Relaxed structures: Fm-3m Pb(110) on Cmc21 ZrGeTe4(010)

8 cells of Pb(110) on 3 of ZrGeTe4(010), with [1-12] along [10-1]; the film is strained by −1.4% and −3.2% in the plane and +3.5% along its normal. The learned potential PET-MAD placed the film on the substrate, for up to three pairs of terminations. DFT then relaxed up to 6 Å on each side of the interface, with the rest of the substrate held and the rest of the film rigid, and the same atoms of each slab alone.

The interface (Ge18Pb56Te72Zr18), relaxed in r2SCAN+rVV10:
164
Lattice="3.9951 11.0912 0 -11.9854 0 0 0 0 50.4" pbc="T T F"
Te -7.984 10.726 7.318
Te -3.989 10.726 7.318
Te 0.006 10.726 7.318
Te -7.988 2.08 8.555
Te -3.993 2.08 8.555
Te 0.002 2.08 8.555
Te -5.997 8.044 8.912
Te -2.002 8.044 8.912
Te 1.993 8.044 8.912
Zr -9.986 0.023 9.438
Zr -5.991 0.023 9.438
Zr -1.996 0.023 9.438
Te -9.989 4.697 10.557
Te -5.994 4.697 10.557
Te -1.999 4.697 10.557
Ge -7.992 7.691 10.673
Ge -3.997 7.691 10.673
Ge -0.002 7.691 10.673
Ge -9.988 2.131 11.357
Ge -5.993 2.131 11.357
Ge -1.998 2.131 11.357
Te -7.987 10.258 11.476
Te -3.992 10.258 11.476
Te 0.003 10.258 11.476
Zr -7.99 5.552 12.583
Zr -3.995 5.552 12.583
Zr 0 5.552 12.583
Te -7.99 2.52 13.101
Te -3.995 2.52 13.101
Te 0 2.52 13.101
Te -5.993 7.613 13.434
Te -1.998 7.613 13.434
Te 1.998 7.613 13.434
Te -9.988 5.219 14.767
Te -5.993 5.219 14.767
Te -1.998 5.219 14.767
Te -5.993 10.764 15.359
Te -1.998 10.764 15.359
Te 1.998 10.764 15.359
Te -9.988 2.068 16.693
Te -5.993 2.068 16.693
Te -1.998 2.068 16.693
Te -7.99 8.065 17.025
Te -3.995 8.065 17.025
Te 0 8.065 17.025
Zr -7.99 0.006 17.543
Zr -3.995 0.006 17.543
Zr 0 0.006 17.543
Te -7.99 4.695 18.677
Te -3.995 4.695 18.677
Te 0 4.695 18.677
Ge -5.993 7.665 18.776
Ge -1.998 7.665 18.776
Ge 1.998 7.665 18.776
Ge -7.99 2.119 19.478
Ge -3.995 2.119 19.478
Ge 0 2.119 19.478
Te -5.993 10.241 19.577
Te -1.998 10.241 19.577
Te 1.998 10.241 19.577
Zr -5.993 5.552 20.711
Zr -1.998 5.552 20.711
Zr 1.998 5.552 20.711
Te -9.988 2.52 21.229
Te -5.993 2.52 21.229
Te -1.998 2.52 21.229
Te -7.99 7.613 21.561
Te -3.995 7.613 21.561
Te 0 7.613 21.561
Te -7.99 5.219 22.894
Te -3.995 5.219 22.894
Te 0 5.219 22.894
Te -7.99 10.764 23.487
Te -3.995 10.764 23.487
Te 0 10.764 23.487
Te -7.99 2.068 24.82
Te -3.995 2.068 24.82
Te 0 2.068 24.82
Te -5.993 8.065 25.153
Te -1.998 8.065 25.153
Te 1.998 8.065 25.153
Zr -6.007 11.084 25.625
Zr -1.976 11.084 25.626
Zr 1.984 11.082 25.64
Ge -3.986 7.614 26.931
Te -9.995 4.718 26.983
Te -5.988 4.75 26.99
Te -1.978 4.736 27.024
Ge -8.011 7.655 26.953
Ge 0.011 7.665 26.986
Ge -9.997 2.087 27.515
Ge -5.983 2.106 27.507
Ge -1.984 2.086 27.538
Te -3.987 10.226 27.585
Te -8.002 10.255 27.645
Te -0.001 10.269 27.675
Zr 0.038 5.533 29.118
Zr -8.03 5.562 29.077
Zr -3.99 5.56 29.076
Te -7.977 2.426 29.267
Te 0.002 2.427 29.317
Te -3.989 2.5 29.289
Te -6.017 7.729 29.474
Te -2 7.697 29.546
Te 2.016 7.701 29.602
Pb -3.301 10.629 30.753
Pb -6.544 10.636 30.886
Te -9.972 4.496 31.17
Te -6.064 4.811 31.179
Te -1.978 4.795 31.307
Pb -4.323 0.678 31.858
Pb -0.328 8.584 32.097
Pb -4.751 7.782 32.383
Pb -1.235 2.054 32.538
Pb -6.954 2.33 32.747
Pb 2.243 6.897 32.941
Pb -7.586 9.173 33.429
Pb -4.857 11.023 33.906
Pb -10.495 3.002 34.14
Pb -0.732 5.746 34.121
Pb -6.641 5.79 34.243
Pb -4.212 2.911 34.346
Pb -2.456 8.727 34.433
Pb 1.563 10.789 34.427
Pb -3.551 5.774 35.879
Pb -11.479 0.202 35.996
Pb -5.413 0.28 35.986
Pb -7.459 2.885 36.01
Pb -1.419 2.938 35.972
Pb -9.508 5.637 36.026
Pb -5.536 8.537 36.02
Pb 0.522 8.302 36.079
Pb -8.481 0.161 37.832
Pb -2.488 0.161 37.832
Pb -10.479 2.934 37.832
Pb -4.486 2.934 37.832
Pb -6.483 5.707 37.832
Pb -0.491 5.707 37.832
Pb -8.481 8.48 37.832
Pb -2.488 8.48 37.832
Pb -11.477 0.159 39.616
Pb -5.484 0.159 39.616
Pb -7.482 2.932 39.616
Pb -1.489 2.932 39.616
Pb -9.479 5.704 39.616
Pb -3.486 5.704 39.616
Pb -5.484 8.477 39.616
Pb 0.509 8.477 39.616
Pb -8.482 0.156 41.483
Pb -2.489 0.156 41.483
Pb -10.479 2.929 41.483
Pb -4.487 2.929 41.483
Pb -6.484 5.702 41.483
Pb -0.492 5.702 41.483
Pb -8.482 8.475 41.483
Pb -2.489 8.475 41.483
Pb -11.474 0.154 43.049
Pb -5.481 0.154 43.049
Pb -7.478 2.927 43.049
Pb -1.486 2.927 43.049
Pb -9.476 5.7 43.049
Pb -3.483 5.7 43.049
Pb -5.481 8.473 43.049
Pb 0.512 8.473 43.049

The strained slab of Fm-3m Pb(110) alone (Pb56), relaxed in r2SCAN+rVV10:
56
Lattice="3.9951 11.0912 0 -11.9854 0 0 0 0 24" pbc="T T F"
Pb -11.454 0.145 6.763
Pb -5.46 0.144 6.764
Pb -7.458 2.923 6.763
Pb -1.467 2.917 6.763
Pb -9.452 5.695 6.766
Pb -3.467 5.697 6.765
Pb -5.459 8.464 6.767
Pb 0.532 8.467 6.766
Pb -2.466 0.15 8.358
Pb -8.459 0.151 8.356
Pb -10.458 2.923 8.351
Pb -4.465 2.923 8.353
Pb -6.462 5.696 8.361
Pb -0.47 5.695 8.351
Pb -8.459 8.468 8.36
Pb -2.466 8.468 8.362
Pb -11.454 0.154 10.148
Pb -7.463 2.925 10.148
Pb -1.467 2.927 10.146
Pb -9.466 5.695 10.148
Pb -3.465 5.693 10.149
Pb 0.53 8.469 10.15
Pb -5.462 0.157 10.15
Pb -5.465 8.471 10.152
Pb -8.462 0.156 12.013
Pb -2.47 0.156 12.013
Pb -10.46 2.929 12.013
Pb -4.467 2.929 12.013
Pb -6.465 5.701 12.013
Pb -0.472 5.701 12.013
Pb -8.462 8.474 12.013
Pb -2.47 8.474 12.013
Pb -11.458 0.153 13.798
Pb -5.465 0.153 13.798
Pb -7.463 2.926 13.798
Pb -1.47 2.926 13.798
Pb -9.46 5.699 13.798
Pb -3.468 5.699 13.798
Pb -5.465 8.472 13.798
Pb 0.528 8.472 13.798
Pb -8.463 0.151 15.665
Pb -2.47 0.151 15.665
Pb -10.461 2.923 15.665
Pb -4.468 2.923 15.665
Pb -6.465 5.696 15.665
Pb -0.473 5.696 15.665
Pb -8.463 8.469 15.665
Pb -2.47 8.469 15.665
Pb -11.455 0.149 17.23
Pb -5.462 0.149 17.23
Pb -7.46 2.922 17.23
Pb -1.467 2.922 17.23
Pb -9.457 5.694 17.23
Pb -3.465 5.694 17.23
Pb -5.462 8.467 17.23
Pb 0.531 8.467 17.23
